Relaxed surfaces of Mg5YZn14O21H20F19 (P1)

Miller indices refer to the conventional cell with roughly a = 8.1 Å, b = 9.2 Å, c = 10.5 Å, alpha = 80.8°, beta = 108.0°, gamma = 98.8°. A slab's termination, or an adsorbate's site, needn't be the most stable one. Unless it was free, the lattice is the bulk crystal's, which may come from another functional.

A (11-1) slab (38 F, 40 H, 10 Mg, 42 O, 2 Y and 28 Zn atoms), relaxed in r2SCAN with the first 75 atoms held:
160
Lattice="11.0823 0 0 3.153 12.7357 0 0 0 24.7109" pbc="T T F"
O 5.952 0.648 10.349
F 3.803 5.753 10.26
F 10.999 8.309 10.257
O 12.675 10.733 10.299
O 2.143 3.248 10.381
O 9.379 5.738 10.406
O 5.597 8.254 10.362
Zn 9.516 3.811 10.945
Zn 12.901 8.822 10.936
H 12.023 11.122 10.915
Y 3.638 11.476 10.932
H 5.321 1.07 10.961
Zn 2.396 1.373 10.977
H 1.486 3.635 10.988
H 8.723 6.151 11.002
Zn 5.794 6.359 10.972
H 4.914 8.597 10.963
Zn 9.236 11.461 10.956
H 10.19 1.543 11.141
Mg 3.961 3.935 11.14
Zn 7.298 9.031 11.146
Zn 7.688 1.356 11.155
H 6.454 4.087 11.163
Zn 11.118 6.426 11.189
H 2.499 6.529 11.163
H 9.756 9.118 11.162
H 6.268 11.835 11.208
O 9.547 1.962 11.738
O 5.825 4.544 11.75
O 1.899 7 11.772
O 9.168 9.614 11.764
O 5.609 12.271 11.79
F 4.17 2.014 11.867
F 11.349 4.46 11.929
F 7.574 7.062 11.916
F 3.714 9.502 11.923
F 11.04 12.094 11.876
F 1.294 1.981 12.791
F 8.503 4.455 12.815
F 4.711 7.017 12.818
F 12.048 9.569 12.782
F 8.292 12.225 12.844
O 6.872 1.946 12.884
O 3.034 4.494 12.9
O 6.442 9.657 12.943
O 10.25 7.086 12.958
O 13.722 12.215 12.988
H 3.746 4.03 13.428
H 7.513 1.532 13.487
Mg 2.893 6.44 13.525
Zn 10.104 9.04 13.526
H 7.11 9.244 13.524
Zn 10.402 1.415 13.553
Mg 1.214 3.847 13.616
Mg 6.645 3.892 13.57
H 10.919 6.716 13.564
Zn 6.387 11.587 13.602
H 3.301 11.84 13.605
H 2.547 1.153 13.742
Mg 5.052 1.388 13.672
H 9.761 3.708 13.721
H 6.059 6.302 13.726
Zn 8.515 6.384 13.727
H 2.252 8.838 13.712
H 9.549 11.408 13.71
Zn 12.002 11.479 13.744
Zn 4.718 8.922 13.779
O 4.92 3.255 14.342
O 10.417 3.268 14.296
O 6.678 5.859 14.334
O 2.849 8.365 14.321
O 10.153 10.908 14.294
O 3.169 0.712 14.351
F 12.227 5.766 14.392
F 4.512 10.945 14.452
H 13.74 12.096 6.812
H 6.71 1.958 6.891
H 6.799 9.343 6.885
H 3.009 4.463 7.012
H 10.286 7.024 6.995
O 6.104 2.362 7.515
O 2.342 4.902 7.544
O 9.605 7.454 7.518
O 6.185 9.758 7.487
O 13.164 12.488 7.467
F 1.116 1.959 7.779
F 8.463 4.512 7.763
F 4.661 7.105 7.824
F 11.887 9.65 7.757
F 8.06 12.138 7.786
Mg 10.49 1.326 8.515
H 9.723 3.777 8.535
Zn 6.656 3.895 8.528
H 5.927 6.292 8.515
H 13.163 8.779 8.539
Zn 10.093 8.999 8.538
H 9.278 11.342 8.522
Mg 6.362 11.4 8.544
H 2.457 1.2 8.552
Zn 2.871 6.434 8.568
Mg 4.775 8.946 8.591
Mg 11.915 11.449 8.558
Zn 4.988 1.258 8.654
Zn 1.196 3.818 8.685
Zn 8.496 6.359 8.668
O 3.108 0.747 9.129
O 10.358 3.285 9.104
O 6.582 5.806 9.072
O 2.727 8.324 9.119
O 9.983 10.911 9.062
O 4.609 10.811 9.277
F 8.738 0.623 9.413
F 4.845 3.266 9.496
F 12.069 5.789 9.48
F 8.302 8.327 9.501
F 0.322 0.839 10.203
F 7.62 3.248 10.213
F 7.311 10.967 10.269
F 8.626 0.718 14.472
F 8.303 8.416 14.45
F 7.63 3.334 15.237
F 11.1 8.36 15.222
F 0.254 0.731 15.292
F 3.783 5.938 15.288
F 7.312 10.896 15.307
O 1.951 3.187 15.534
O 5.916 0.715 15.604
O 9.392 5.837 15.591
O 5.603 8.461 15.618
O 12.83 10.895 15.619
Zn 2.167 1.231 15.997
Zn 9.558 3.843 16.018
Zn 5.941 6.566 16.043
Zn 13.042 8.917 16.021
Zn 7.713 1.405 16.145
H 1.269 3.607 16.107
Y 4.072 3.883 16.061
Zn 11.228 6.431 16.099
Mg 7.521 9.094 16.105
Zn 9.364 11.517 16.058
H 5.217 1.059 16.194
H 8.768 6.316 16.181
H 4.901 8.842 16.197
H 12.177 11.353 16.201
Zn 3.555 11.508 16.171
F 11.287 4.553 16.911
F 7.634 7.312 16.925
F 3.668 9.621 16.947
F 3.934 1.919 17.029
F 11.052 12.255 16.951
O 8.933 2.445 17.208
O 12.44 7.472 17.164
O 8.793 10.101 17.199
O 4.785 12.556 17.208
O 5.431 5.188 17.282
H 9.588 1.954 17.71
H 2.003 7.035 17.721
H 5.472 12.099 17.696
H 9.45 9.756 17.804
H 6.094 5.052 17.962

A (001) slab (38 F, 40 H, 10 Mg, 42 O, 2 Y and 28 Zn atoms), relaxed in r2SCAN with the first 102 atoms held:
160
Lattice="8.0627 0 0 -1.4227 9.0645 0 0 0 36.1987" pbc="T T F"
H 2.957 2.053 11.885
H 5.353 0.14 12.082
Y -0.633 5.521 12.096
F 6.836 7.647 12.215
O 5.394 2.857 12.336
H 3.589 5.832 12.313
Zn 1.444 0.354 12.52
O 3.966 6.629 12.729
O 2.609 2.004 12.794
H 5.744 3.627 12.87
Zn 1.904 3.812 13.204
F 7.678 1.12 13.309
O 1.277 5.717 13.349
Zn 2.332 7.512 13.491
O 6.342 4.934 13.736
F 4.85 0.252 13.771
H 6.17 7.804 13.862
Mg 4.319 2.196 13.973
O 0.706 8.503 14.224
H 0.323 2.396 14.32
F 3.65 4.121 14.303
H 0.914 5.721 14.261
Mg 4.783 5.88 14.528
H 2.526 0.202 14.687
O 0.697 3.194 14.735
O 5.866 7.73 14.782
Zn 6.555 0.491 15.141
O 5.906 2.353 15.268
F 3.083 6.739 15.349
Mg 7.005 4.134 15.438
F 3.152 1.596 15.561
F 0.154 5.821 15.77
Zn -0.464 7.86 15.827
H 2.971 4.338 15.893
F 0.314 0.791 16.21
H 5.515 2.366 16.16
O 5.428 5.137 16.339
H 3.661 8.053 16.317
Zn 1.443 2.598 16.497
O 3.976 8.876 16.741
O 2.587 4.309 16.789
H 5.826 5.913 16.769
Zn 1.805 6.146 17.096
O 1.113 8.041 17.13
F -0.371 3.414 17.268
Zn 3.698 0.674 17.409
F 6.453 7.306 17.561
H 7.714 0.978 17.795
F 4.853 2.462 17.777
Zn 4.306 4.508 17.871
H 0.669 8.069 18
O 2.155 1.753 18.193
H 0.276 4.703 18.207
F 3.578 6.485 18.211
Zn 4.793 8.286 18.481
H 2.595 2.502 18.638
O 7.356 0.956 18.705
O 0.646 5.481 18.667
Zn 6.531 2.752 19.044
O 5.87 4.648 19.173
F 2.984 9.06 19.319
Zn 7.049 6.352 19.353
F 0.118 8.196 19.642
F 3.086 3.894 19.695
H 2.775 6.667 19.679
Zn 0.986 1.155 19.803
H 5.503 4.629 20.074
F 0.305 3.124 20.158
O 5.529 7.423 20.151
H 5.092 1.292 20.27
Mg 1.399 4.801 20.484
O 2.417 6.614 20.588
H 5.969 8.181 20.585
O 5.437 2.11 20.672
Zn 1.703 8.473 20.965
O 2.532 1.319 21.115
F -0.28 5.637 21.29
Mg 3.723 3.006 21.447
F 7.887 0.47 21.537
F 4.953 4.639 21.696
H -0.291 3.237 21.796
H 2.105 1.325 21.993
Y 4.183 6.705 22.007
F 3.589 8.831 22.126
O 2.147 4.041 22.247
H 0.342 7.016 22.224
Zn 6.259 1.538 22.431
O 0.719 7.813 22.641
O 7.425 3.188 22.705
H 2.496 4.811 22.781
Zn 6.72 4.996 23.115
F 4.431 2.304 23.22
O 6.092 6.901 23.26
Zn -0.916 8.696 23.402
O 3.094 6.118 23.647
F 1.603 1.436 23.682
H 2.922 8.988 23.773
Mg 1.072 3.381 23.884
O 6.944 0.622 24.135
H 5.138 3.58 24.231
F 0.403 5.305 24.214
H 5.73 6.905 24.172
F 1.058 6.181 7.619
H 2.978 0.07 7.796
H 4.085 4.371 7.963
O 0.869 3.214 8.642
O 2.637 0.041 8.698
O 3.666 4.216 8.81
H -0.057 3.196 8.94
Zn 1.89 4.872 8.928
Zn 0.303 7.337 8.942
F 6.569 7.784 9.335
Zn 1.717 1.737 9.4
F 3.41 7.284 9.61
H 5.881 5.643 9.651
F 6.306 2.776 9.838
Zn 2.761 9.06 10.088
H 0.264 0.075 10.327
F 3.537 1.917 10.277
O 0.916 6.015 10.271
Mg 4.632 3.665 10.536
O 5.68 5.508 10.584
O 0.598 0.893 10.749
H 1.66 6.428 10.732
Zn 4.904 7.293 11.033
O 5.801 0.157 11.211
Mg 6.976 1.905 11.517
F 3.03 4.421 11.467
F 1.603 8.357 11.587
F 0.165 3.469 11.794
Mg 1.539 7.077 24.432
H 7.351 1.405 24.571
O 5.516 4.373 24.644
O 2.611 8.893 24.697
Zn 3.195 1.608 25.209
O 2.628 3.535 25.235
F -0.176 7.887 25.233
F -0.126 2.771 25.396
Mg 3.79 5.312 25.355
Zn 5.793 0.043 25.642
F 4.918 7.062 25.638
H -0.621 5.376 25.658
F 5.053 1.881 26.101
H 2.357 3.595 26.166
O 2.206 6.397 26.28
Zn 5.97 3.701 26.577
O 7.169 5.454 26.589
O 2.073 1.177 26.815
H 2.654 7.073 26.796
Zn 6.683 7.371 26.81
H 2.057 0.256 27.092
F 4.407 4.718 27.12
O 5.757 9.063 27.085
Zn 0.484 2.094 27.213
Zn 0.871 5.635 27.455
H 6.831 0.252 27.947
F 1.392 3.873 27.87
O 6.909 2.68 28.003
F 0.111 7.3 28.184
H 7.085 3.234 28.767

A (110) slab (38 F, 40 H, 10 Mg, 42 O, 2 Y and 28 Zn atoms), relaxed in r2SCAN with the first 67 atoms held:
160
Lattice="10.4965 0 0 -3.9571 12.5092 0 0 0 28.0079" pbc="T T F"
F 4.605 0.474 11.637
O 1.842 0.486 11.827
Zn 6.575 6.875 11.81
O 9.776 1.939 12.028
H 1.406 6.68 12.027
H 0.847 9.858 12.098
H 8.821 1.814 12.161
Zn 3.167 1.953 12.205
F 7.042 1.87 12.276
O 4.418 3.531 12.322
F -0.731 5.102 12.407
Mg 6.371 9.813 12.412
F 1.674 3.449 12.512
Zn 3.074 5.035 12.485
H 8.094 5.222 12.646
F 4.595 6.59 12.743
O 7.121 5.192 12.765
Zn 0.051 0.304 12.883
O 1.814 6.526 12.902
O -0.692 8.055 13.13
H 5.437 0.318 13.167
H 4.777 3.43 13.227
Mg 3.22 8.035 13.182
H -1.654 8.021 13.289
F 7.107 8.144 13.378
O 4.568 9.579 13.394
Zn -0.256 3.306 13.452
F -0.668 11.119 13.495
F 1.851 9.538 13.577
Mg 3.208 11.094 13.62
H -2.411 11.139 13.655
F 8.541 0.065 13.847
O -3.376 11.14 13.79
O 5.802 0.102 14.044
Zn 0.047 6.364 13.953
O 3.221 1.578 14.258
H 5.44 6.331 14.286
H 5.051 9.438 14.258
H 2.253 1.526 14.392
Zn 7.144 1.565 14.441
F 0.531 1.62 14.492
O 8.437 3.157 14.49
F 3.204 4.598 14.619
Zn -0.179 9.376 14.599
F 5.676 3.108 14.666
H 1.469 4.559 14.678
O 0.507 4.612 14.841
Zn 7.131 4.695 14.791
F -1.931 6.278 15.01
Zn 0.042 12.405 15.026
O 5.807 6.154 15.172
O 3.208 7.489 15.191
H 2.245 7.417 15.348
H 8.838 3.032 15.373
Mg 7.168 7.747 15.444
H 5.463 12.465 15.385
F 0.59 7.635 15.563
O -1.902 9.226 15.604
Zn 3.757 2.886 15.711
O 5.831 9.192 15.723
F 3.246 10.856 15.666
Mg -3.354 10.69 15.841
H 1.544 10.741 15.809
O 0.581 10.701 15.95
F -1.919 12.185 16.048
Zn 3.995 5.85 16.086
O 5.83 12.285 16.27
H 1.812 8.914 7.918
F 2.214 5.402 8.012
O 4.525 7.445 8.412
H 5.077 6.665 8.537
H 7.854 1.029 8.628
O 6.701 10.382 8.729
O 1.711 8.607 8.823
Zn 5.437 8.962 9.046
Zn 2.704 7.022 9.178
F 4.099 10.421 9.176
F 1.51 11.655 9.211
H -3.04 10.29 9.323
Zn 2.341 4.095 9.378
Zn 5.662 11.882 9.387
O 8.31 0.833 9.455
H 4.809 2.009 9.532
F 0.424 0.927 9.577
O 5.771 2.087 9.625
H 7.94 7.245 9.788
Mg 9.637 2.363 10.021
F 3.096 2.487 10.068
O 0.56 3.853 10.117
O 8.381 3.867 10.136
Zn 2.215 10.033 10.091
F 5.805 5.603 10.252
Zn 6.376 0.412 10.412
H 4.155 5.569 10.404
Mg -0.854 5.305 10.457
O 3.179 5.541 10.487
F 0.464 6.778 10.541
O -2.125 7.033 10.623
H 1.461 0.712 10.945
H 0.893 3.648 11.011
Y 6.5 3.643 10.986
O 5.76 8.486 10.99
Zn -0.721 8.353 11.126
F 3.075 8.44 11.225
H 4.803 8.374 11.171
O 0.416 9.947 11.223
F -2.281 9.984 11.31
H 3.957 11.312 11.373
F 5.789 11.462 11.399
Zn -0.807 11.489 11.524
O 3.009 11.39 11.558
O 7.272 1.239 16.473
H -1.55 9.131 16.501
H 6.316 1.164 16.607
Zn 0.623 1.188 16.693
F 4.518 1.175 16.686
H -1.151 5.975 16.734
Y 4.063 9.029 16.711
O 1.917 2.784 16.835
H 5.545 4.172 16.759
Zn 0.594 4.32 16.818
F -0.807 2.794 16.907
F 7.225 4.199 16.873
O 4.593 4.152 17.001
F 2.077 5.75 17.229
Zn 4.169 12.218 17.449
O -0.581 5.791 17.504
Zn 0.683 7.258 17.555
H -1.059 12.039 17.584
H 2.276 2.673 17.735
F 4.52 7.141 17.691
O 7.235 7.229 17.671
H 6.263 7.146 17.761
F -3.144 10.319 17.802
Mg 7.947 2.639 17.909
Zn 0.615 10.405 17.934
O 1.854 8.784 18.009
F -0.73 8.83 18.077
O 4.385 10.515 18.353
F 1.918 11.872 18.438
O -0.681 11.861 18.474
Mg 4.666 0.885 18.597
O 0.74 0.77 18.687
H 5.266 10.513 18.74
Zn 7.829 5.664 18.842
F 8.624 1.049 18.857
Mg 4.912 3.814 18.919
Zn -2.571 8.585 18.95
H 2.276 8.72 18.874
H -0.186 0.912 18.963
O 6.123 2.245 18.978
F 3.553 2.446 19.129
Zn -2.545 11.627 19.232
O 8.41 3.928 19.348
F 5.896 5.265 19.498
H 6.661 2.123 19.768
H 9.246 3.928 19.814
F -1.998 7.08 20.064
O -2.722 10.04 20.255
H -2.396 9.888 21.142
